Relaxed surfaces of TlAs (P4/nmm)

Miller indices refer to the conventional cell with roughly a = 4.8 Å, c = 4.2 Å. A slab's termination, or an adsorbate's site, needn't be the most stable one. Unless it was free, the lattice is the bulk crystal's, which may come from another functional.

A (102) slab (14 As and 14 Tl atoms), relaxed in r2SCAN+rVV10 with the first 12 atoms held:
28
Lattice="4.7551 0 0 0 10.4902 0 0 0 28.4278" pbc="T T F"
As 1.189 7.666 11.194
Tl 3.566 2.659 11.705
Tl 1.189 0.503 12.709
As 1.189 3.355 13.201
As 3.566 5.987 13.22
Tl 3.566 8.838 13.712
Tl 1.189 6.683 14.716
As 3.566 1.676 15.227
As 1.189 9.534 15.208
Tl 3.566 4.527 15.719
Tl 1.189 2.372 16.722
As 3.566 7.855 17.234
As 3.566 7.989 7.053
Tl 1.189 9.215 7.677
Tl 3.566 1.94 8.004
As 3.566 4.422 9.414
As 1.189 0.662 9.615
Tl 3.566 7.476 9.722
As 3.566 10.483 10.685
Tl 1.189 4.947 10.768
Tl 3.566 0.083 17.66
As 1.189 5.037 17.743
Tl 1.189 8.045 18.706
As 3.566 4.368 18.812
As 1.189 0.608 19.014
Tl 1.189 3.091 20.424
Tl 3.566 6.306 20.751
As 1.189 7.532 21.375

A (112) slab (14 As and 14 Tl atoms), relaxed in r2SCAN+rVV10 with the first 10 atoms held:
28
Lattice="6.7248 0 0 0 8.0512 0 0 0 26.3996" pbc="T T F"
Tl 1.681 2.06 11.351
Tl 5.044 2.06 11.351
As 0 4.371 11.804
As 3.362 4.992 12.747
Tl 1.681 7.303 13.2
Tl 5.044 7.303 13.2
As 3.362 1.563 13.653
As 0 2.183 14.595
Tl 1.681 4.494 15.049
Tl 5.044 4.494 15.049
As 0 5.266 7.249
Tl 1.8 7.577 7.587
Tl 4.925 7.577 7.587
As 0 1.534 8.452
As 3.362 2.407 9.04
Tl 1.626 4.691 9.398
Tl 5.099 4.691 9.398
As 0 0.029 10.363
As 3.362 6.492 10.624
As 3.362 0.062 15.776
As 0 6.525 16.036
Tl 1.626 1.864 17.002
Tl 5.099 1.864 17.002
As 3.362 4.148 17.359
As 0 5.02 17.948
Tl 1.8 7.028 18.812
Tl 4.925 7.028 18.812
As 0 1.289 19.151
